Relaxed structures from a DFT study of Na on Ga's site at the threading mixed (a+c) dislocation in GaN (P63mc)

They can include metastable forms and reference structures, such as a clean host or a free molecule. Learned potentials proposed many of the starting structures, and made any amorphous part.

The defect in the dipole's cell (Ga335N336Na, charge -1, net moment 1 μB), relaxed in r2SCAN:
672
Lattice="19.2073 -19.3712 2.4399 18.9034 19.3712 -3.2153 0 0 10.3674" pbc="T T T"
N 16.962 11.987 -1.864
N 21.723 9.212 -1.752
N 23.343 11.993 -1.778
N 15.488 14.832 -1.814
N 20.177 11.98 -1.748
N 18.733 14.764 -1.66
Ga 13.68 10.157 -1.555
N 21.924 14.76 -1.634
N 17.452 17.568 -1.457
Ga 28.088 7.437 -1.45
N 20.626 17.535 -1.441
Ga 16.899 10.111 -1.27
Ga 26.465 10.16 -1.343
Ga 15.343 12.937 -1.318
Ga 24.939 7.426 -1.151
Ga 23.31 10.158 -1.156
Ga 24.943 12.915 -1.173
Ga 18.559 7.346 -1.123
Ga 21.776 7.386 -1.056
Ga 20.123 10.129 -1.134
Ga 18.577 12.894 -1.125
Ga 21.778 12.906 -1.081
Ga 26.683 4.733 -1.041
Ga 17.157 15.694 -1.007
Ga 20.364 4.612 -0.884
Ga 23.553 4.648 -0.895
Ga 20.36 15.671 -0.941
Ga 35.345 0.985 -0.667
Ga 28.623 2.076 -0.736
Ga 19.078 18.452 -0.729
Ga 32.312 1.07 -0.65
Ga 19.155 1.823 -0.599
Ga 22.318 1.866 -0.601
Ga 25.48 1.916 -0.646
N 32.59 4.896 -0.56
Ga 30.302 -0.54 -0.485
Ga 21.066 -0.925 -0.278
Ga 24.224 -0.888 -0.3
Ga 27.36 -0.809 -0.315
N 7.062 4.64 -0.295
Ga 34.098 3.845 -0.209
Ga 12.852 0.548 -0.124
N 10.33 4.577 -0.129
N 8.85 7.394 -0.075
Ga 26.213 -3.636 0.029
Ga 9.877 0.845 0.023
Ga 3.56 0.92 0.035
Ga 6.724 0.915 0.029
N 31.308 -4.4 0.12
N 10.518 10.203 0.092
Ga 29.484 -3.57 0.241
Na 31.33 3.209 0.174
Ga 5.428 3.697 0.247
N 12.111 7.326 0.209
Ga 16.795 -3.792 0.318
Ga 8.639 3.667 0.317
N 13.681 4.421 0.376
Ga 7.199 6.468 0.44
N 13.725 10.171 0.418
Ga 11.91 3.583 0.539
N 28.023 7.431 0.486
Ga 10.421 6.413 0.626
N 15.336 7.276 0.592
N 26.421 10.174 0.599
N 15.38 12.958 0.649
Ga 31.276 -6.3 0.724
N 12.203 -4.761 0.726
N 16.924 10.115 0.696
Ga 15.399 -6.576 0.826
N 18.579 7.326 0.84
N 24.922 7.411 0.796
N 20.126 10.131 0.823
N 23.291 10.163 0.795
N 18.578 12.912 0.835
N 24.9 12.943 0.775
N 10.643 -7.427 0.89
N 26.639 4.682 0.894
N 29.819 4.666 0.891
N 21.78 7.372 0.899
Ga 12.079 9.201 0.859
N 21.756 12.925 0.873
N 33.484 -1.67 0.986
N 17.157 4.5 0.952
Ga 13.668 6.285 1.006
Ga 29.656 6.576 0.987
N 17.138 15.722 0.954
N 20.327 15.702 1.015
N 20.39 4.58 1.075
N 23.555 4.621 1.056
Ga 28.035 9.258 1.087
Ga 13.697 12.045 1.07
Ga 13.847 -4.046 1.183
Ga 33.129 -3.553 1.245
N 28.624 1.961 1.204
Ga 15.279 9.165 1.19
N 19.038 18.492 1.225
N 7.556 -7.39 1.253
Ga 12.277 -6.572 1.334
N 9.224 -4.66 1.27
N 35.346 1.027 1.292
N 32.22 1.292 1.305
N 25.503 1.874 1.313
N 30.289 -0.576 1.446
N 16.028 1.623 1.373
N 19.184 1.777 1.36
N 22.346 1.833 1.356
Ga 16.96 6.396 1.419
Ga 26.533 6.526 1.387
Ga 18.517 9.194 1.416
Ga 24.892 9.248 1.375
Ga 16.938 11.973 1.352
Ga 15.458 14.788 1.398
Ga 10.701 -9.227 1.517
N 6.16 -4.608 1.5
Ga 28.202 3.783 1.537
Ga 21.726 9.224 1.477
Ga 20.162 11.974 1.477
Ga 23.345 11.992 1.455
N 11.199 -1.979 1.563
N 27.367 -0.867 1.636
Ga 15.651 3.494 1.628
Ga 20.204 6.449 1.573
Ga 23.391 6.479 1.559
Ga 18.706 14.741 1.561
Ga 21.904 14.746 1.595
N 8.052 -1.847 1.681
N 14.766 -1.365 1.71
N 17.914 -1.06 1.735
N 21.09 -0.965 1.679
N 24.247 -0.926 1.655
Ga 35.138 -0.858 1.721
Ga 25.163 3.735 1.742
N 34.034 3.875 1.735
Ga 9.166 -6.497 1.789
N 4.891 -1.832 1.754
N 12.836 0.571 1.806
Ga 18.836 3.651 1.77
Ga 22.021 3.698 1.802
Ga 17.424 17.531 1.767
Ga 20.597 17.512 1.786
Ga 10.83 -3.816 1.85
Ga 32.115 -0.613 1.891
N 19.878 -3.749 2.024
N 23.033 -3.714 1.951
N 26.236 -3.683 1.99
N 3.583 0.943 1.991
N 6.747 0.941 1.983
N 9.889 0.883 1.974
Ga 27.141 1.007 2.039
Ga 30.299 1.371 2.023
N 23.054 -14.726 2.103
Ga 7.765 -3.704 2.136
Ga 17.683 0.825 2.125
Ga 20.817 0.91 2.102
Ga 23.975 0.947 2.078
Ga 33.834 2.011 2.072
N 30.683 4.12 2.1
N 19.886 -14.721 2.157
N 21.616 -11.981 2.246
N 24.815 -11.971 2.237
N 23.261 -9.228 2.249
N 21.621 -6.488 2.184
N 24.812 -6.465 2.169
N 29.496 -3.575 2.185
N 5.448 3.72 2.205
N 16.774 -14.658 2.313
N 20.086 -9.245 2.34
N 26.479 -9.202 2.312
N 28.052 -6.409 2.32
N 16.773 -3.876 2.256
Ga 4.629 -3.691 2.254
Ga 14.657 0.579 2.261
N 8.666 3.699 2.28
N 18.461 -11.963 2.391
N 18.474 -6.53 2.364
Ga 22.72 -1.843 2.399
Ga 25.876 -1.806 2.396
Ga 29.033 -1.697 2.37
Ga 12.879 -1.395 2.408
Ga 9.701 -0.999 2.382
Ga 6.514 -0.928 2.445
N 7.219 6.487 2.4
Ga 19.602 -18.451 2.499
Ga 16.396 -2.03 2.539
Ga 19.562 -1.884 2.451
Ga 3.34 -0.923 2.478
N 11.939 3.594 2.495
N 16.935 -9.237 2.593
Ga 32.447 4.738 2.56
N 10.455 6.431 2.593
Ga 21.458 -15.683 2.699
N 15.323 -11.892 2.686
N 31.343 -6.305 2.702
Ga 21.492 -4.625 2.692
Ga 24.666 -4.592 2.671
Ga 11.558 1.703 2.705
Ga 2.031 1.848 2.711
Ga 8.377 1.82 2.714
Ga 5.201 1.852 2.697
Ga 18.312 -15.67 2.793
Ga 23.208 -12.909 2.833
Ga 23.233 -7.376 2.837
N 15.338 -6.547 2.764
Ga 27.921 -4.51 2.797
N 12.114 9.196 2.832
Ga 20.043 -12.919 2.907
Ga 21.687 -10.156 2.919
Ga 24.866 -10.129 2.9
Ga 20.084 -7.41 2.94
Ga 26.438 -7.334 2.896
Ga 18.39 -4.678 2.858
Ga 7.082 4.614 2.927
N 29.507 6.645 2.92
Ga 28.079 -10.117 3.027
N 13.778 -9.218 2.996
N 13.725 -3.771 3.002
N 13.736 6.302 2.983
N 27.956 9.275 3.03
N 13.72 12.059 3.043
Ga 16.905 -12.877 3.106
Ga 18.54 -10.161 3.089
Ga 29.677 -7.28 3.135
Ga 10.346 4.532 3.085
Ga 8.842 7.377 3.142
N 12.171 -11.867 3.189
Ga 16.967 -7.429 3.222
N 33.123 -3.541 3.2
N 15.312 9.167 3.162
N 12.208 -6.514 3.274
Ga 15.317 -4.71 3.327
N 26.456 6.493 3.334
N 24.855 9.236 3.322
Ga 10.486 10.19 3.304
N 16.962 11.986 3.319
Ga 15.408 -10.127 3.415
Ga 31.368 -4.441 3.36
N 16.988 6.375 3.385
Ga 12.077 7.296 3.42
N 18.533 9.19 3.377
N 21.718 9.214 3.431
N 20.175 11.981 3.435
N 23.34 11.996 3.405
N 15.49 14.828 3.368
Ga 13.801 -12.81 3.502
N 10.63 -9.192 3.455
N 28.076 3.742 3.458
N 20.192 6.425 3.531
N 23.348 6.448 3.51
N 18.732 14.764 3.523
N 21.923 14.762 3.55
N 15.559 3.516 3.557
Ga 13.756 4.423 3.628
Ga 29.613 4.854 3.582
Ga 13.679 10.157 3.629
Ga 13.837 -7.43 3.663
N 9.101 -6.455 3.731
N 35.099 -0.82 3.674
N 18.788 3.62 3.728
N 25.082 3.686 3.691
N 20.626 17.534 3.743
N 17.45 17.567 3.727
N 10.732 -3.731 3.786
N 32.069 -0.584 3.824
N 21.965 3.655 3.756
Ga 15.298 7.285 3.803
Ga 28.022 7.506 3.755
Ga 26.445 10.184 3.841
Ga 12.264 -10.095 3.864
Ga 16.897 10.11 3.913
Ga 15.344 12.935 3.864
Ga 12.35 -4.716 3.972
N 23.921 0.896 4.033
N 27.106 0.977 3.999
N 30.308 1.416 3.964
N 33.834 2.075 4.016
Ga 24.916 7.431 4.03
Ga 20.119 10.131 4.05
Ga 23.302 10.162 4.028
Ga 24.936 12.925 4.011
Ga 10.707 -7.404 4.136
N 7.697 -3.656 4.081
N 17.633 0.789 4.074
N 20.767 0.861 4.055
Ga 18.555 7.347 4.06
Ga 21.765 7.389 4.128
Ga 18.576 12.894 4.058
Ga 21.775 12.907 4.103
N 4.58 -3.654 4.205
Ga 33.463 -1.746 4.211
N 14.623 0.554 4.194
Ga 17.1 4.553 4.166
Ga 26.616 4.724 4.159
Ga 17.155 15.693 4.176
Ga 20.359 15.671 4.242
N 28.973 -1.75 4.319
N 12.825 -1.32 4.344
N 9.641 -0.949 4.341
Ga 20.351 4.612 4.3
Ga 23.519 4.65 4.292
N 19.512 -1.937 4.405
N 22.671 -1.893 4.353
N 25.834 -1.852 4.35
N 3.292 -0.883 4.433
N 6.457 -0.883 4.4
N 19.618 -18.419 4.456
Ga 7.582 -7.388 4.49
Ga 9.253 -4.682 4.514
N 16.395 -2.106 4.49
Ga 35.331 0.973 4.523
Ga 25.47 1.913 4.535
Ga 28.595 2.119 4.464
Ga 19.078 18.451 4.454
N 21.444 -4.664 4.644
N 24.64 -4.623 4.63
Ga 32.221 1.24 4.561
Ga 15.995 1.718 4.594
Ga 19.152 1.823 4.584
Ga 22.314 1.865 4.583
N 32.449 4.733 4.59
N 21.465 -15.659 4.653
N 18.291 -15.636 4.745
Ga 6.153 -4.622 4.735
Ga 30.307 -0.499 4.704
N 11.494 1.781 4.664
N 1.988 1.887 4.664
N 5.158 1.89 4.652
N 8.336 1.866 4.671
N 23.216 -12.892 4.787
N 23.214 -7.39 4.792
N 18.316 -4.735 4.802
N 27.914 -4.551 4.766
Ga 11.148 -2.062 4.796
N 20.035 -12.902 4.857
N 21.673 -10.152 4.87
N 24.871 -10.125 4.857
N 20.041 -7.429 4.887
N 26.442 -7.346 4.86
Ga 8.022 -1.878 4.907
Ga 14.738 -1.277 4.948
Ga 21.065 -0.927 4.906
Ga 24.224 -0.892 4.884
Ga 27.359 -0.812 4.87
Ga 34.099 3.807 4.912
N 7.06 4.641 4.888
N 18.507 -10.16 5.034
N 28.101 -10.115 4.993
Ga 4.862 -1.853 4.982
Ga 17.89 -0.993 4.957
N 16.879 -12.856 5.052
N 29.711 -7.294 5.109
Ga 12.852 0.548 5.059
N 10.329 4.577 5.055
N 8.849 7.395 5.109
Ga 18.078 -17.502 5.208
N 16.899 -7.459 5.165
Ga 23.011 -3.681 5.179
Ga 26.212 -3.638 5.214
Ga 9.876 0.845 5.206
Ga 3.558 0.92 5.219
Ga 6.724 0.915 5.212
Ga 23.082 -14.752 5.332
N 15.203 -4.797 5.264
N 31.311 -4.403 5.305
Ga 19.865 -3.709 5.258
N 10.517 10.204 5.276
Ga 19.913 -14.756 5.39
N 15.351 -10.138 5.357
Ga 21.62 -6.465 5.416
Ga 24.797 -6.436 5.395
Ga 29.489 -3.562 5.424
Ga 5.426 3.697 5.43
N 12.11 7.326 5.393
N 13.724 -12.771 5.46
Ga 21.641 -11.994 5.479
Ga 24.825 -11.98 5.463
Ga 23.267 -9.219 5.478
Ga 26.468 -9.196 5.534
Ga 28.021 -6.384 5.54
Ga 16.796 -3.791 5.502
Ga 8.638 3.667 5.501
N 29.558 4.828 5.52
Ga 16.777 -14.702 5.551
Ga 18.498 -11.992 5.626
Ga 20.109 -9.242 5.576
N 13.765 -7.455 5.602
Ga 18.495 -6.506 5.606
N 13.677 4.422 5.558
Ga 7.199 6.468 5.623
N 13.724 10.17 5.602
Ga 11.909 3.583 5.722
N 27.993 7.484 5.695
N 12.195 -10.088 5.804
Ga 16.978 -9.26 5.836
Ga 31.195 4.048 5.849
Ga 10.42 6.413 5.81
N 15.335 7.275 5.776
N 26.412 10.19 5.786
N 15.384 12.95 5.832
Ga 15.375 -11.964 5.927
Ga 31.275 -6.301 5.908
N 12.205 -4.754 5.91
N 16.925 10.112 5.879
Ga 15.4 -6.572 6.009
N 18.578 7.325 6.024
N 24.907 7.419 5.976
Ga 12.078 9.202 6.043
N 20.124 10.131 6.007
N 23.287 10.167 5.978
N 18.579 12.911 6.019
N 24.896 12.95 5.96
N 10.639 -7.413 6.075
N 17.157 4.5 6.136
N 26.636 4.693 6.108
Ga 29.633 6.626 6.116
N 21.776 7.373 6.083
N 21.754 12.927 6.057
N 17.14 15.72 6.138
Ga 13.846 -9.246 6.237
N 33.484 -1.68 6.171
N 23.55 4.624 6.244
Ga 13.667 6.284 6.189
N 20.327 15.702 6.199
N 20.389 4.58 6.26
Ga 28.028 9.294 6.286
Ga 13.698 12.043 6.254
Ga 12.261 -11.873 6.442
N 7.547 -7.373 6.434
Ga 13.848 -4.04 6.367
Ga 33.128 -3.563 6.419
N 28.656 2.053 6.423
Ga 15.279 9.164 6.373
N 19.04 18.492 6.408
Ga 12.277 -6.566 6.518
N 9.223 -4.654 6.454
N 35.353 1.025 6.48
N 32.25 1.299 6.494
N 19.184 1.777 6.544
N 22.348 1.834 6.54
N 25.507 1.88 6.491
Ga 16.94 11.968 6.537
N 30.282 -0.517 6.625
N 16.028 1.622 6.557
Ga 16.959 6.396 6.603
Ga 26.517 6.546 6.57
Ga 18.517 9.193 6.6
Ga 24.887 9.255 6.559
Ga 23.343 11.994 6.639
Ga 15.467 14.774 6.582
Ga 10.686 -9.213 6.695
N 6.157 -4.602 6.683
N 11.198 -1.976 6.747
Ga 28.264 3.889 6.728
Ga 23.386 6.482 6.746
Ga 21.724 9.225 6.662
Ga 20.161 11.974 6.661
Ga 18.708 14.74 6.745
N 24.248 -0.923 6.838
N 27.372 -0.845 6.817
Ga 15.654 3.492 6.815
Ga 20.202 6.449 6.758
Ga 21.904 14.747 6.779
N 4.89 -1.83 6.937
N 8.052 -1.844 6.864
N 14.765 -1.367 6.894
N 17.913 -1.061 6.919
N 21.09 -0.966 6.863
Ga 35.137 -0.857 6.907
Ga 25.163 3.737 6.923
N 34.132 3.88 6.857
Ga 9.161 -6.489 6.973
Ga 10.83 -3.813 7.034
Ga 32.108 -0.617 7.038
N 12.837 0.572 6.99
Ga 18.836 3.65 6.955
Ga 22.02 3.698 6.987
Ga 17.429 17.531 6.951
Ga 20.598 17.512 6.97
N 23.034 -3.712 7.135
N 18.037 -17.459 7.16
N 19.877 -3.751 7.208
N 26.238 -3.672 7.175
N 3.585 0.943 7.174
N 6.747 0.941 7.167
N 9.89 0.884 7.158
Ga 27.166 1.037 7.201
Ga 30.39 1.487 7.245
N 19.877 -14.722 7.339
N 23.051 -14.726 7.286
Ga 7.763 -3.701 7.32
Ga 17.685 0.824 7.309
Ga 20.819 0.909 7.285
Ga 23.982 0.95 7.261
Ga 33.846 2.037 7.253
N 21.615 -11.981 7.429
N 24.814 -11.97 7.421
N 23.261 -9.227 7.432
N 21.621 -6.488 7.367
N 24.814 -6.461 7.353
N 16.774 -3.878 7.439
Ga 4.627 -3.688 7.438
N 29.5 -3.555 7.364
Ga 14.658 0.578 7.445
N 5.453 3.72 7.388
N 16.753 -14.651 7.49
N 20.085 -9.246 7.523
N 26.479 -9.2 7.495
N 18.472 -6.536 7.549
N 28.055 -6.401 7.504
Ga 29.043 -1.668 7.541
N 8.668 3.7 7.463
N 18.457 -11.967 7.572
Ga 19.562 -1.886 7.634
Ga 22.722 -1.842 7.582
Ga 25.883 -1.791 7.578
Ga 12.877 -1.392 7.591
Ga 9.7 -0.997 7.566
Ga 6.514 -0.926 7.629
N 7.221 6.488 7.584
Ga 19.598 -18.45 7.683
Ga 16.396 -2.031 7.723
Ga 3.34 -0.922 7.662
N 11.94 3.594 7.679
N 31.146 3.701 7.673
N 16.928 -9.253 7.778
N 10.456 6.431 7.777
Ga 21.453 -15.682 7.881
N 15.314 -11.936 7.87
N 15.34 -6.549 7.948
N 31.343 -6.306 7.886
Ga 21.493 -4.625 7.875
Ga 24.669 -4.586 7.854
Ga 11.558 1.704 7.889
Ga 2.035 1.848 7.894
Ga 8.378 1.821 7.897
Ga 5.202 1.852 7.881
Ga 18.302 -15.671 7.969
Ga 23.208 -12.909 8.016
Ga 23.234 -7.374 8.021
Ga 18.389 -4.682 8.042
Ga 27.927 -4.498 7.978
Ga 32.739 4.744 7.951
N 12.115 9.197 8.016
Ga 20.043 -12.919 8.09
Ga 21.687 -10.156 8.103
Ga 24.866 -10.128 8.083
Ga 20.085 -7.412 8.124
Ga 26.44 -7.33 8.079
Ga 7.085 4.614 8.111
N 29.592 6.503 8.078
Ga 28.079 -10.116 8.211
N 13.784 -9.221 8.177
N 13.728 -3.772 8.188
N 13.738 6.302 8.167
N 27.987 9.232 8.225
N 13.721 12.06 8.227
Ga 16.916 -12.885 8.3
Ga 18.541 -10.164 8.272
Ga 29.677 -7.278 8.319
Ga 10.348 4.532 8.269
Ga 8.843 7.377 8.325
N 15.314 9.167 8.346
N 12.19 -11.861 8.378
Ga 16.964 -7.438 8.406
N 33.136 -3.565 8.378
N 12.213 -6.515 8.457
Ga 15.319 -4.713 8.511
Ga 31.374 -4.443 8.546
N 26.48 6.492 8.509
N 24.864 9.23 8.505
Ga 10.486 10.19 8.488
Ga 15.401 -10.146 8.596
N 10.634 -9.191 8.637
N 16.992 6.375 8.569
Ga 12.079 7.296 8.603
N 18.536 9.19 8.561
Ga 13.8 -12.824 8.661
N 15.564 3.515 8.743
N 28.285 3.841 8.735
N 20.2 6.425 8.715
N 23.365 6.448 8.697
Ga 13.841 -7.432 8.846
Ga 13.76 4.423 8.813
Ga 29.954 4.746 8.801
N 9.103 -6.453 8.916
N 35.101 -0.821 8.86
N 18.797 3.621 8.913
N 21.987 3.659 8.942
N 25.14 3.691 8.87
N 10.734 -3.731 8.969
N 32.067 -0.677 8.977
Ga 15.3 7.285 8.987
Ga 12.272 -10.086 9.051
Ga 12.351 -4.716 9.155
N 20.771 0.863 9.239
N 23.928 0.904 9.217
N 27.108 0.993 9.159
N 30.333 1.33 9.186
N 33.832 2.083 9.208
Ga 10.71 -7.402 9.318
N 7.698 -3.655 9.266
N 17.635 0.789 9.258
N 4.579 -3.651 9.389
Ga 33.485 -1.795 9.383
N 14.624 0.554 9.378
Ga 17.106 4.553 9.35
N 22.673 -1.889 9.536
N 25.835 -1.844 9.532
N 28.957 -1.767 9.497
N 12.826 -1.32 9.527
N 9.642 -0.949 9.525
N 19.624 -18.423 9.639
N 19.513 -1.936 9.588
N 3.292 -0.882 9.616
N 6.457 -0.882 9.584
Ga 7.579 -7.377 9.677
Ga 9.254 -4.681 9.698
N 16.395 -2.107 9.674
N 21.478 -15.66 9.834
N 21.445 -4.662 9.827
N 24.641 -4.62 9.813
Ga 15.996 1.717 9.778
N 11.495 1.781 9.848
N 1.991 1.888 9.848
N 5.159 1.891 9.836
N 18.33 -15.641 9.919
Ga 6.152 -4.618 9.92
N 27.912 -4.555 9.948
N 8.337 1.866 9.854
N 20.043 -12.9 10.04
N 23.22 -12.891 9.971
N 24.872 -10.124 10.041
N 23.216 -7.388 9.975
N 26.442 -7.347 10.042
N 18.316 -4.734 9.986
Ga 11.149 -2.062 9.98
N 21.676 -10.151 10.054
N 20.043 -7.427 10.071
Ga 8.022 -1.878 10.091
Ga 14.738 -1.278 10.132
Ga 17.891 -0.993 10.141
N 16.9 -12.853 10.242
N 18.512 -10.156 10.217
N 28.102 -10.115 10.177
Ga 4.862 -1.852 10.166
N 16.901 -7.458 10.347
N 29.712 -7.294 10.293
Ga 18.086 -17.503 10.386
N 15.203 -4.801 10.448
Ga 19.865 -3.708 10.441
Ga 23.012 -3.679 10.362
Ga 23.089 -14.752 10.515
N 15.357 -10.138 10.534
Ga 19.935 -14.755 10.574
N 13.757 -12.801 10.589
Ga 24.827 -11.98 10.646
Ga 21.622 -6.462 10.6
Ga 24.798 -6.435 10.578
Ga 16.838 -14.704 10.733
Ga 21.647 -11.992 10.662
Ga 23.268 -9.218 10.662
Ga 26.468 -9.196 10.717
Ga 28.019 -6.386 10.722
Ga 18.512 -11.985 10.814
Ga 20.113 -9.238 10.76
N 13.765 -7.463 10.786
Ga 18.496 -6.504 10.788
N 12.204 -10.116 10.988
Ga 16.982 -9.258 11.019
Ga 15.388 -11.957 11.113
Ga 13.85 -9.253 11.424
Ga 12.304 -11.908 11.615
N 18.047 -17.456 12.34
